Relaxed structures: Tl(0001) on TiO2(110) (rutile structure)

The metal film is strained to fit the substrate, and the learned potential PET-MAD placed it. DFT then relaxed the substrate's upper half and the film's two nearest planes, with the rest of the film rigid.

The substrate's slab alone (48 O and 24 Ti atoms), relaxed in r2SCAN+rVV10:
72
Lattice="0 -5.9037 0 12.9636 -2.9518 0 0 0 30.6714" pbc="T T F"
O 3.243 -5.894 5.5
O 9.724 -5.894 5.5
O 3.243 -2.942 5.5
O 9.724 -2.942 5.5
O 7.685 -7.372 6.556
Ti 9.725 -7.364 6.58
O 11.765 -7.371 6.554
O 1.203 -4.42 6.556
Ti 3.243 -4.412 6.58
O 5.283 -4.42 6.554
O 7.685 -4.42 6.556
Ti 9.725 -4.412 6.58
O 11.765 -4.42 6.554
O 1.203 -1.468 6.556
Ti 3.243 -1.46 6.58
O 5.283 -1.468 6.554
Ti 0.002 -5.902 6.844
Ti 6.484 -5.902 6.844
Ti 0.002 -2.95 6.844
Ti 6.484 -2.95 6.844
O 3.243 -5.902 8.021
O 9.724 -5.902 8.021
O 3.243 -2.95 8.021
O 9.724 -2.95 8.021
O 0 -5.902 8.69
O 6.482 -5.902 8.69
O 0 -2.95 8.69
O 6.482 -2.95 8.69
O 8.454 -7.38 9.963
O 10.991 -7.38 9.963
Ti 3.241 -5.904 9.963
Ti 9.723 -5.904 9.963
Ti 0 -4.428 9.963
O 1.972 -4.428 9.963
O 4.509 -4.428 9.963
Ti 6.482 -4.428 9.963
O 8.454 -4.428 9.963
O 10.991 -4.428 9.963
Ti 3.241 -2.952 9.963
Ti 9.723 -2.952 9.963
Ti 0 -1.476 9.963
O 1.972 -1.476 9.963
O 4.509 -1.476 9.963
Ti 6.482 -1.476 9.963
O -0.001 -5.9 11.236
O 6.483 -5.9 11.236
O 0.001 -2.948 11.237
O 6.481 -2.948 11.237
O 3.242 -5.908 11.907
O 9.723 -5.919 11.906
O 3.242 -2.959 11.904
O 9.724 -2.967 11.906
Ti 12.96 -8.841 13.084
Ti 6.488 -5.889 13.084
Ti 0.005 -2.937 13.084
Ti 6.478 -2.937 13.084
Ti 9.724 -7.302 13.35
Ti 3.242 -4.374 13.34
O 7.685 -7.361 13.372
O 11.764 -7.359 13.373
O 1.204 -4.41 13.37
O 5.28 -4.411 13.371
O 7.684 -4.407 13.373
O 11.763 -4.409 13.372
Ti 9.723 -4.35 13.352
O 1.202 -1.457 13.371
O 5.282 -1.456 13.371
Ti 3.242 -1.42 13.355
O 3.242 -5.88 14.431
O 9.723 -5.867 14.428
O 3.242 -2.923 14.429
O 9.725 -2.916 14.429

The strained film alone (28 Tl atoms), relaxed in r2SCAN+rVV10:
28
Lattice="0 -5.9037 0 12.9636 -2.9518 0 0 0 30.6714" pbc="T T F"
Tl 1.47 -5.856 16.821
Tl 5.136 -5.861 16.82
Tl 8.862 -5.857 16.876
Tl 12.544 -5.857 16.865
Tl 3.305 -2.9 16.92
Tl 7.036 -2.906 16.86
Tl 10.713 -2.908 16.867
Tl 12.569 -8.152 19.533
Tl 3.29 -5.208 19.524
Tl 6.97 -5.198 19.532
Tl 10.703 -5.194 19.544
Tl 1.417 -2.23 19.547
Tl 5.165 -2.235 19.548
Tl 8.844 -2.245 19.541
Tl 1.468 -5.903 22.116
Tl 5.172 -5.903 22.116
Tl 8.876 -5.903 22.116
Tl 12.579 -5.903 22.116
Tl 3.32 -2.951 22.116
Tl 7.024 -2.951 22.116
Tl 10.727 -2.951 22.116
Tl 8.876 -7.871 24.875
Tl 12.579 -7.871 24.875
Tl 3.32 -4.919 24.875
Tl 7.024 -4.919 24.875
Tl 10.727 -4.919 24.875
Tl 1.468 -1.967 24.875
Tl 5.172 -1.967 24.875

The substrate's slab alone (48 O and 24 Ti atoms), relaxed in r2SCAN+rVV10:
72
Lattice="0 -5.9037 0 12.9636 -2.9518 0 0 0 30.6714" pbc="T T F"
O 3.243 -5.894 5.5
O 9.724 -5.894 5.5
O 3.243 -2.942 5.5
O 9.724 -2.942 5.5
O 7.685 -7.372 6.556
Ti 9.725 -7.364 6.58
O 11.765 -7.371 6.554
O 1.203 -4.42 6.556
Ti 3.243 -4.412 6.58
O 5.283 -4.42 6.554
O 7.685 -4.42 6.556
Ti 9.725 -4.412 6.58
O 11.765 -4.42 6.554
O 1.203 -1.468 6.556
Ti 3.243 -1.46 6.58
O 5.283 -1.468 6.554
Ti 0.002 -5.902 6.844
Ti 6.484 -5.902 6.844
Ti 0.002 -2.95 6.844
Ti 6.484 -2.95 6.844
O 3.243 -5.902 8.021
O 9.724 -5.902 8.021
O 3.243 -2.95 8.021
O 9.724 -2.95 8.021
O 0 -5.902 8.69
O 6.482 -5.902 8.69
O 0 -2.95 8.69
O 6.482 -2.95 8.69
O 8.454 -7.38 9.963
O 10.991 -7.38 9.963
Ti 3.241 -5.904 9.963
Ti 9.723 -5.904 9.963
Ti 0 -4.428 9.963
O 1.972 -4.428 9.963
O 4.509 -4.428 9.963
Ti 6.482 -4.428 9.963
O 8.454 -4.428 9.963
O 10.991 -4.428 9.963
Ti 3.241 -2.952 9.963
Ti 9.723 -2.952 9.963
Ti 0 -1.476 9.963
O 1.972 -1.476 9.963
O 4.509 -1.476 9.963
Ti 6.482 -1.476 9.963
O 0 -5.902 11.236
O 6.482 -5.902 11.236
O 0 -2.95 11.236
O 6.482 -2.95 11.236
O 3.242 -5.909 11.905
O 9.724 -5.909 11.905
O 3.242 -2.957 11.905
O 9.724 -2.957 11.905
Ti 0.001 -5.9 13.083
Ti 6.483 -5.9 13.083
Ti 0.001 -2.948 13.083
Ti 6.483 -2.948 13.083
Ti 9.724 -7.361 13.346
Ti 3.242 -4.409 13.346
Ti 9.724 -4.409 13.346
Ti 3.242 -1.457 13.346
O 7.684 -7.376 13.37
O 11.763 -7.376 13.371
O 1.203 -4.425 13.37
O 5.282 -4.425 13.371
O 7.684 -4.425 13.37
O 11.763 -4.425 13.371
O 1.203 -1.473 13.37
O 5.282 -1.473 13.371
O 3.242 -5.897 14.428
O 9.724 -5.897 14.428
O 3.242 -2.945 14.428
O 9.724 -2.945 14.428

The strained film alone (28 Tl atoms), relaxed in r2SCAN+rVV10:
28
Lattice="0 -5.9037 0 12.9636 -2.9518 0 0 0 30.6714" pbc="T T F"
Tl 1.452 -5.672 17.032
Tl 5.156 -5.672 17.032
Tl 8.86 -5.672 17.032
Tl 12.564 -5.672 17.032
Tl 3.304 -2.72 17.032
Tl 7.008 -2.72 17.032
Tl 10.712 -2.72 17.032
Tl 12.563 -7.96 19.677
Tl 3.303 -5.008 19.677
Tl 7.007 -5.008 19.677
Tl 10.711 -5.008 19.677
Tl 1.451 -2.056 19.677
Tl 5.155 -2.056 19.677
Tl 8.859 -2.056 19.677
Tl 1.463 -5.71 22.235
Tl 5.167 -5.71 22.235
Tl 8.871 -5.71 22.235
Tl 12.575 -5.71 22.235
Tl 3.315 -2.758 22.235
Tl 7.019 -2.758 22.235
Tl 10.723 -2.758 22.235
Tl 8.871 -7.678 24.994
Tl 12.575 -7.678 24.994
Tl 3.315 -4.726 24.994
Tl 7.019 -4.726 24.994
Tl 10.723 -4.726 24.994
Tl 1.463 -1.775 24.994
Tl 5.167 -1.775 24.994
